Relaxed crystal structures

NdCoGe3 (I4mm), relaxed in r2SCAN:
{"group": "I4mm", "cell": {"a": 4.297, "c": 9.809}, "sites": [["Nd", "2a", 0, 0, 0], ["Co", "2a", 0, 0, 0.3333], ["Ge", "2a", 0, 0, 0.5647], ["Ge", "4b", 0, 0.5, 0.241]]}

LaFeGe3 (I4mm), relaxed in LDA:
{"group": "I4mm", "cell": {"a": 4.266, "c": 9.791}, "sites": [["La", "2a", 0, 0, 0], ["Fe", "2a", 0, 0, 0.3342], ["Ge", "2a", 0, 0, 0.5618], ["Ge", "4b", 0, 0.5, 0.244]]}

ThCoGe3 (I4mm), relaxed in r2SCAN:
{"group": "I4mm", "cell": {"a": 4.341, "c": 9.646}, "sites": [["Th", "2a", 0, 0, 0], ["Co", "2a", 0, 0, 0.3254], ["Ge", "2a", 0, 0, 0.5633], ["Ge", "4b", 0, 0.5, 0.2369]]}

ThCoGe2Si (I4mm), relaxed in r2SCAN:
{"group": "I4mm", "cell": {"a": 4.3, "c": 9.487}, "sites": [["Th", "2a", 0, 0, 0], ["Co", "2a", 0, 0, 0.3377], ["Si", "2a", 0, 0, 0.5708], ["Ge", "4b", 0, 0.5, 0.2376]]}

UCoGe3 (I4mm), relaxed in r2SCAN:
{"group": "I4mm", "cell": {"a": 4.245, "c": 9.829}, "sites": [["U", "2a", 0, 0, 0], ["Co", "2a", 0, 0, 0.3268], ["Ge", "2a", 0, 0, 0.5561], ["Ge", "4b", 0, 0.5, 0.2362]]}

Th4Co4Ge12H (Cm), no spin, relaxed in r2SCAN:
{"group": "Cm", "cell": {"a": 8.693, "b": 8.746, "c": 9.672, "beta": 91.88}, "sites": [["Th", "2a", 0, 0, 0], ["Th", "2a", 0.4963, 0, 0.0028], ["Th", "4b", 0.2393, 0.2491, 0.5054], ["Co", "2a", 0.0057, 0, 0.3241], ["Co", "2a", 0.5137, 0, 0.3296], ["Co", "4b", 0.2479, 0.2497, 0.8265], ["Ge", "2a", 0.2358, 0, 0.7411], ["Ge", "2a", 0.2538, 0, 0.2388], ["Ge", "2a", 0.4806, 0, 0.5733], ["Ge", "2a", 0.7379, 0, 0.7397], ["Ge", "2a", 0.7571, 0, 0.2261], ["Ge", "2a", 0.9897, 0, 0.5633], ["Ge", "4b", 0.248, 0.2495, 0.0646], ["Ge", "4b", 0.4943, 0.2521, 0.7398], ["Ge", "4b", 0.4958, 0.2507, 0.2382], ["H", "2a", 0.6518, 0, 0.4287]]}

DyCoGe3 (I4mm), relaxed in r2SCAN:
{"group": "I4mm", "cell": {"a": 4.228, "c": 9.717}, "sites": [["Dy", "2a", 0, 0, 0], ["Co", "2a", 0, 0, 0.3314], ["Ge", "2a", 0, 0, 0.561], ["Ge", "4b", 0, 0.5, 0.2375]]}

NdNiGe3 (I4mm), relaxed in r2SCAN:
{"group": "I4mm", "cell": {"a": 4.371, "c": 9.618}, "sites": [["Nd", "2a", 0, 0, 0], ["Ni", "2a", 0, 0, 0.3368], ["Ge", "2a", 0, 0, 0.5778], ["Ge", "4b", 0, 0.5, 0.2407]]}

PrNiGe3 (I4mm), relaxed in r2SCAN:
{"group": "I4mm", "cell": {"a": 4.383, "c": 9.658}, "sites": [["Pr", "2a", 0, 0, 0], ["Ni", "2a", 0, 0, 0.3383], ["Ge", "2a", 0, 0, 0.5794], ["Ge", "4b", 0, 0.5, 0.2423]]}

PrNiGe2 (Cmcm), relaxed in r2SCAN:
{"group": "Cmcm", "cell": {"a": 4.282, "b": 16.685, "c": 4.215}, "sites": [["Pr", "4c", 0, 0.108, 0.25], ["Ni", "4c", 0, 0.3167, 0.25], ["Ge", "4c", 0, 0.4566, 0.25], ["Ge", "4c", 0, 0.7501, 0.25]]}

LaNiGe3 (I4mm), relaxed in LDA:
{"group": "I4mm", "cell": {"a": 4.334, "c": 9.494}, "sites": [["La", "2a", 0, 0, 0], ["Ni", "2a", 0, 0, 0.3393], ["Ge", "2a", 0, 0, 0.5814], ["Ge", "4b", 0, 0.5, 0.2437]]}

AcNiGe3 (I4mm), relaxed in LDA:
{"group": "I4mm", "cell": {"a": 4.414, "c": 9.597}, "sites": [["Ac", "2a", 0, 0, 0], ["Ni", "2a", 0, 0, 0.3431], ["Ge", "2a", 0, 0, 0.5884], ["Ge", "4b", 0, 0.5, 0.247]]}

LaNiGe2Si (I4mm), relaxed in LDA:
{"group": "I4mm", "cell": {"a": 4.294, "c": 9.369}, "sites": [["La", "2a", 0, 0, 0], ["Ni", "2a", 0, 0, 0.3487], ["Si", "2a", 0, 0, 0.5867], ["Ge", "4b", 0, 0.5, 0.2433]]}

LaNiSnGe2 (I4mm), relaxed in r2SCAN:
{"group": "I4mm", "cell": {"a": 4.566, "c": 9.878}, "sites": [["La", "2a", 0, 0, 0], ["Ni", "2a", 0, 0, 0.3265], ["Sn", "2a", 0, 0, 0.58], ["Ge", "4b", 0, 0.5, 0.2477]]}

LaCuGaGe2 (I4mm), relaxed in r2SCAN:
{"group": "I4mm", "cell": {"a": 4.459, "c": 9.787}, "sites": [["La", "2a", 0, 0, 0], ["Cu", "2a", 0, 0, 0.3592], ["Ga", "2a", 0, 0, 0.6043], ["Ge", "4b", 0, 0.5, 0.2491]]}

LaCuGaGe2 (I4mm), relaxed in LDA:
{"group": "I4mm", "cell": {"a": 4.372, "c": 9.607}, "sites": [["La", "2a", 0, 0, 0], ["Cu", "2a", 0, 0, 0.3574], ["Ga", "2a", 0, 0, 0.6015], ["Ge", "4b", 0, 0.5, 0.2485]]}

La2Cu2Ga2Ge4H (P1), no spin, relaxed in r2SCAN:
{"group": "P1", "cell": {"a": 6.435, "b": 6.382, "c": 5.795, "alpha": 89.63, "beta": 56.89, "gamma": 89.94}, "sites": [["La", "1a", 0, 0, 0], ["La", "1a", 0.5035, 0.5067, 0.0003], ["Cu", "1a", 0.6518, 0.0018, 0.714], ["Cu", "1a", 0.1438, 0.498, 0.7143], ["Ga", "1a", 0.3813, 0.0135, 0.2372], ["Ga", "1a", 0.8928, 0.5001, 0.2088], ["Ge", "1a", -0.0029, 0.2596, 0.4989], ["Ge", "1a", 0.5013, 0.7471, 0.5088], ["Ge", "1a", 0.0191, 0.7457, 0.4806], ["Ge", "1a", 0.5053, 0.2519, 0.5033], ["H", "1a", 0.6547, 0.881, 0.959]]}

PrCuGaGe2 (I4mm), relaxed in r2SCAN:
{"group": "I4mm", "cell": {"a": 4.442, "c": 9.723}, "sites": [["Pr", "2a", 0, 0, 0], ["Cu", "2a", 0, 0, 0.3597], ["Ga", "2a", 0, 0, 0.6043], ["Ge", "4b", 0, 0.5, 0.2498]]}
